Relaxed structures: P-3m1 MgBr2(0001) on F-43m ZnSe(111)A

4 cells of MgBr2(0001) on 4 of ZnSe(111)A, with [1-210] along [10-1]; the film is strained by +4.4% and +4.4% in the plane and −2.9% along its normal. The learned potential PET-MAD placed the film on the substrate, for up to three pairs of terminations. DFT then relaxed up to 6 Å on each side of the interface, with the rest of the substrate held and the rest of the film rigid, and the same atoms of each slab alone.

The interface (24 Br, 12 Mg, 28 Se and 28 Zn atoms), relaxed in r2SCAN+rVV10:
92
Lattice="7.9828 0 0 -3.9914 6.9133 0 0 0 51.84" pbc="T T F"
Zn 5.972 1.14 6.548
Se -1.987 5.759 7.214
Se -0.062 2.266 7.312
Se 4.044 2.282 7.341
Se 2.007 5.814 7.346
Zn 1.977 3.442 8.079
Zn -1.993 3.614 8.262
Zn -3.844 6.835 8.264
Zn -0.131 6.833 8.267
Se 1.993 3.455 10.557
Se -1.996 3.461 10.688
Se -3.987 6.91 10.689
Se -0.004 6.912 10.693
Zn 1.996 1.152 11.461
Zn 5.987 1.152 11.461
Zn 0 4.609 11.461
Zn 3.991 4.609 11.461
Se 1.996 1.152 13.906
Se 5.987 1.152 13.906
Se 0 4.609 13.906
Se 3.991 4.609 13.906
Zn 0 2.304 14.721
Zn 3.991 2.304 14.721
Zn -1.996 5.761 14.721
Zn 1.996 5.761 14.721
Se 0 2.304 17.165
Se 3.991 2.304 17.165
Se -1.996 5.761 17.165
Se 1.996 5.761 17.165
Zn 0 0 17.98
Zn 3.991 0 17.98
Zn -1.996 3.457 17.98
Zn 1.996 3.457 17.98
Se 0 0 20.424
Se 3.991 0 20.424
Se -1.996 3.457 20.424
Se 1.996 3.457 20.424
Zn 1.996 1.152 21.238
Zn 5.987 1.152 21.238
Zn 0 4.609 21.238
Zn 3.991 4.609 21.238
Se 1.988 1.153 23.672
Se 5.989 1.151 23.673
Se -0.006 4.612 23.697
Se 3.987 4.615 23.673
Zn -0.002 2.293 24.534
Zn 3.99 2.305 24.453
Zn -2.013 5.771 24.535
Zn 2.005 5.768 24.534
Se 3.99 2.305 26.937
Se -0.002 2.112 26.979
Se -2.188 5.872 26.979
Se 2.161 5.859 26.979
Zn -1.861 3.546 27.088
Zn 1.861 3.535 27.087
Zn -0.01 6.753 27.087
Br -0.006 0.015 30.274
Br 3.986 0.02 30.267
Br 1.995 3.468 30.267
Br 5.976 3.469 30.267
Mg -0.007 2.298 31.698
Mg 3.985 2.32 31.717
Mg -2.021 5.787 31.698
Mg 2.008 5.787 31.698
Br -0.007 4.624 33.12
Br 1.995 1.171 33.151
Br 5.974 1.171 33.151
Br 3.985 4.618 33.151
Br -0.006 0.017 36.354
Br 3.986 0.017 36.354
Br -2.002 3.474 36.354
Br 1.99 3.474 36.354
Mg -0.006 2.322 37.79
Mg 3.986 2.322 37.79
Mg -2.001 5.778 37.79
Mg 1.99 5.778 37.79
Br 1.99 1.169 39.228
Br 5.981 1.169 39.228
Br -0.006 4.626 39.228
Br 3.985 4.626 39.228
Br 3.984 0.01 42.466
Br 7.976 0.01 42.466
Br 1.989 3.466 42.466
Br 5.98 3.466 42.466
Mg -0.007 2.311 43.903
Mg 3.984 2.311 43.903
Mg -2.003 5.768 43.903
Mg 1.988 5.768 43.903
Br 1.988 1.163 45.348
Br 5.98 1.163 45.348
Br -0.008 4.619 45.348
Br 3.984 4.619 45.348

The strained slab of P-3m1 MgBr2(0001) alone (24 Br and 12 Mg atoms), relaxed in r2SCAN+rVV10:
36
Lattice="7.9828 0 0 -3.9914 6.9133 0 0 0 28.8" pbc="T T F"
Br -0.007 0.022 6.851
Br 3.984 0.022 6.851
Br -2.003 3.479 6.851
Br 1.988 3.479 6.851
Mg -0.008 2.328 8.296
Mg 3.983 2.328 8.296
Mg -2.004 5.785 8.296
Mg 1.987 5.785 8.296
Br 1.989 1.174 9.733
Br 5.98 1.174 9.733
Br -0.007 4.631 9.733
Br 3.985 4.631 9.733
Br -0.004 0.02 12.955
Br 3.987 0.02 12.955
Br -2 3.477 12.955
Br 1.992 3.477 12.955
Mg -0.004 2.325 14.392
Mg 3.988 2.325 14.392
Mg -2 5.782 14.392
Mg 1.992 5.782 14.392
Br 1.991 1.173 15.829
Br 5.983 1.173 15.829
Br -0.004 4.629 15.829
Br 3.987 4.629 15.829
Br -0.005 0.013 19.068
Br 3.986 0.013 19.068
Br -2.001 3.47 19.068
Br 1.99 3.47 19.068
Mg -0.006 2.314 20.504
Mg 3.986 2.314 20.504
Mg -2.002 5.771 20.504
Mg 1.99 5.771 20.504
Br 1.99 1.166 21.95
Br 5.981 1.166 21.95
Br -0.006 4.622 21.95
Br 3.986 4.622 21.95

The interface (24 Br, 12 Mg, 28 Se and 28 Zn atoms), relaxed in r2SCAN+rVV10:
92
Lattice="7.9828 0 0 -3.9914 6.9133 0 0 0 53.76" pbc="T T F"
Se 3.997 2.266 6.769
Se -1.95 5.787 6.775
Se 1.966 5.786 6.77
Zn 4 0.006 7.748
Zn 2.423 3.704 7.797
Zn 5.571 3.703 7.798
Zn 3.998 6.431 7.797
Se 0.004 0.018 10.171
Se 3.994 0.002 10.198
Se 1.983 3.449 10.17
Se -1.98 3.45 10.174
Zn 2.017 1.144 10.995
Zn 5.972 1.144 10.993
Zn 0.002 4.631 10.994
Zn 3.991 4.611 11.003
Se 1.996 1.152 13.44
Se 5.987 1.152 13.44
Se 0 4.609 13.44
Se 3.991 4.609 13.44
Zn 0 2.304 14.255
Zn 3.991 2.304 14.255
Zn -1.996 5.761 14.255
Zn 1.996 5.761 14.255
Se 0 2.304 16.699
Se 3.991 2.304 16.699
Se -1.996 5.761 16.699
Se 1.996 5.761 16.699
Zn 0 0 17.514
Zn 3.991 0 17.514
Zn -1.996 3.457 17.514
Zn 1.996 3.457 17.514
Se 0 0 19.958
Se 3.991 0 19.958
Se -1.996 3.457 19.958
Se 1.996 3.457 19.958
Zn 1.996 1.152 20.773
Zn 5.987 1.152 20.773
Zn 0 4.609 20.773
Zn 3.991 4.609 20.773
Se 1.996 1.152 23.217
Se 5.987 1.152 23.217
Se 0 4.609 23.217
Se 3.991 4.609 23.217
Zn 3.993 2.304 23.599
Zn 0.002 2.337 24.163
Zn -1.965 5.743 24.164
Zn 1.969 5.743 24.164
Se 3.986 2.304 25.9
Se -0.006 2.387 26.718
Se -1.926 5.717 26.72
Se 1.919 5.72 26.718
Zn 3.989 6.912 26.87
Zn 3.991 0.411 27.425
Zn 2.354 3.248 27.428
Zn 5.629 3.244 27.425
Se 3.99 2.301 29.114
Br -1.969 3.459 31.92
Br 1.952 3.459 31.919
Br -0.01 6.857 31.917
Br 3.982 6.896 31.889
Mg 3.982 2.288 33.293
Mg -0.009 2.295 33.367
Mg -2 5.74 33.366
Mg 1.979 5.74 33.366
Br 1.993 1.138 34.777
Br 5.97 1.139 34.776
Br -0.01 4.593 34.829
Br 3.98 4.584 34.777
Br 1.986 3.435 38.007
Br 5.978 3.435 38.007
Br -0.009 6.892 38.007
Br 3.982 6.892 38.007
Mg -0.009 2.283 39.443
Mg 3.982 2.283 39.443
Mg -2.005 5.74 39.443
Mg 1.987 5.74 39.443
Br 1.986 1.131 40.881
Br 5.978 1.131 40.881
Br -0.01 4.588 40.881
Br 3.982 4.588 40.881
Br 1.985 3.428 44.119
Br 5.977 3.428 44.119
Br -0.011 6.885 44.119
Br 3.981 6.885 44.119
Mg -0.011 2.272 45.556
Mg 3.98 2.272 45.556
Mg -2.007 5.729 45.556
Mg 1.985 5.729 45.556
Br 1.985 1.124 47.001
Br 5.976 1.124 47.001
Br -0.011 4.581 47.001
Br 3.98 4.581 47.001
